Relaxed point defects in CuBiI4 (P4122)

Each is one defect in a periodic cell, named by the atoms that it adds and removes. Nearby atoms may have rearranged, and its site needn't be the most stable one. Unless it was free, the lattice is the bulk crystal's, which may come from another functional.

One interstitial H atom (Bi8Cu8HI32, charge +1), loosely relaxed in r2SCAN+rVV10:
49
Lattice="-8.5827 -8.5827 0 8.5827 -8.5827 0 0 -8.5827 12.0605" pbc="T T T"
I 2.17 -8.742 0.011
Bi -4.32 -6.459 0.004
Bi 4.291 -6.472 0.021
I 2.106 -12.862 0.072
I -6.653 -8.653 0.064
I 2.113 -4.341 0.075
Cu -0.061 -8.443 1.326
Cu -0.15 -17.072 1.771
I -4.235 -10.66 2.935
I 0.171 -10.652 2.92
H -1.122 -17.179 3.044
Bi -2.097 -12.775 2.991
I -8.228 -10.876 2.95
I 4.389 -10.677 2.966
I 4.327 -15.052 3.136
I -4.206 -15.05 3.094
I 0.343 -14.887 3.1
I 0.16 -6.524 3.068
Bi -2.095 -4.383 3.068
Cu -0.141 -17.293 4.303
Cu -0.094 -8.727 4.611
I 1.944 -17.09 5.987
I -6.458 -12.892 5.976
I 2.112 -12.804 5.965
Bi 4.284 -10.651 6.037
I 2.105 -8.438 6.025
I -2.026 -17.022 6.095
I -2.113 -12.805 6.094
I 6.506 -12.812 6.124
Bi -4.296 -10.693 6.064
I -2.151 -8.437 6.115
Cu 0.057 -8.707 7.607
Cu 0.088 -17.224 7.832
I 8.358 -14.976 8.933
I -4.361 -15.071 9.024
I 4.251 -15.05 8.983
Bi 2.045 -21.449 9.054
I 4.248 -19.262 9.097
I -4.358 -19.246 9.128
I -0.217 -14.97 9.062
Bi 2.102 -12.87 9.054
I -0.235 -10.794 9.093
I -0.224 -19.338 9.205
Cu 0.058 -8.522 10.295
Cu 0.069 -17.042 10.591
I -2.094 -21.484 12.007
I -2.185 -17.316 11.996
I 6.546 -17.295 12.04
I -2.141 -12.938 12.024

One interstitial H atom (Bi8Cu8HI32, charge -1), loosely relaxed in r2SCAN+rVV10:
49
Lattice="-8.5827 -8.5827 0 8.5827 -8.5827 0 0 -8.5827 12.0605" pbc="T T T"
I 1.994 -12.995 0.018
I -6.573 -8.754 0.019
I 2.23 -8.77 0.149
Bi 4.361 -6.677 0.095
H -0.388 -6.049 0.093
I 2.285 -4.29 0.131
Cu 0.95 -6.639 0.749
Cu -0.082 -17.15 1.771
I -4.224 -10.761 2.941
I 0.17 -10.73 2.917
Bi -1.966 -12.853 2.994
I -8.372 -10.85 2.959
I 4.309 -10.818 2.978
I -4.234 -6.582 3.023
Bi -2.077 -4.435 2.955
I -4.171 -15.139 3.118
I 0.242 -15.06 3.161
I 0.201 -6.527 3.272
Cu -0.075 -17.375 4.486
Cu -0.053 -8.827 4.599
I 2.197 -17.117 5.89
I -6.447 -12.92 5.936
I -2.154 -17.138 6.003
I 2.093 -12.971 6.008
I 6.489 -12.956 6.048
Bi -4.252 -10.795 6.021
Bi 4.287 -10.823 6.043
I 2.136 -8.55 6.04
I -2.053 -12.927 6.095
I -2.119 -8.517 6.094
Cu 0.085 -17.546 7.252
Cu 0.072 -8.773 7.59
I -0.118 -15.25 8.721
I -4.349 -15.117 8.927
I 8.376 -15.059 8.902
Bi 2.01 -21.454 9.042
I 4.286 -15.154 9.023
I -0.146 -19.343 9.059
I 4.235 -19.309 9.091
Bi 2.062 -13.07 9.081
I -0.205 -10.865 9.089
I 4.221 -10.837 9.12
Cu 0.147 -8.589 10.276
Cu -0.666 -15.803 11.114
I -2.357 -17.486 11.856
I -2.04 -21.557 12.019
I 6.617 -17.321 12.042
Bi -4.306 -15.206 11.958
I -2.465 -12.688 11.977

One interstitial H atom (Bi8Cu8HI32, atomic moments summing to 0.8 μB), loosely relaxed in r2SCAN+rVV10:
49
Lattice="-8.5827 -8.5827 0 8.5827 -8.5827 0 0 -8.5827 12.0605" pbc="T T T"
I 2.04 -12.949 0.023
I -6.591 -8.748 0.025
I 2.12 -8.723 0.023
Bi 4.457 -6.602 0.002
I 2.217 -4.303 0.128
Cu 1.031 -6.503 0.918
Cu -0.125 -17.168 1.767
I 0.151 -10.769 2.909
Bi -2.013 -12.866 3.027
I -8.393 -10.848 2.975
I -4.249 -10.753 2.953
I 4.282 -10.751 2.957
I 4.342 -6.557 3.039
Bi -2.155 -4.365 2.996
I 0.208 -15.059 3.142
I -4.311 -6.519 3.059
I 0.06 -6.562 3.281
Cu -0.075 -17.361 4.492
Cu -0.068 -8.942 4.656
I 2.18 -17.092 5.908
I -6.472 -12.911 5.942
I -2.165 -17.089 6.007
I 2.073 -12.926 5.976
Bi -4.291 -10.776 6.024
Bi 4.279 -10.745 6.035
I 2.12 -8.505 6.019
I -2.09 -12.934 6.09
I 6.469 -12.888 6.071
I -2.139 -8.523 6.104
Cu 0.068 -17.529 7.26
Cu 0.075 -8.757 7.591
I -0.126 -15.204 8.797
I 8.372 -15.042 8.905
Bi 2.019 -21.45 9.03
I -4.355 -15.114 8.96
I 4.309 -15.097 8.956
Bi 2.076 -12.998 9.014
I -0.16 -19.325 9.073
I 4.258 -19.325 9.102
I -0.218 -10.853 9.075
I 4.201 -10.773 9.116
Cu 0.139 -8.579 10.273
Cu -0.187 -16.293 11.116
I -2.05 -21.554 11.991
I -2.285 -17.422 11.984
I 6.579 -17.349 12.02
Bi -4.343 -15.178 11.994
H -0.258 -14.978 12.026
I -2.26 -12.869 11.977
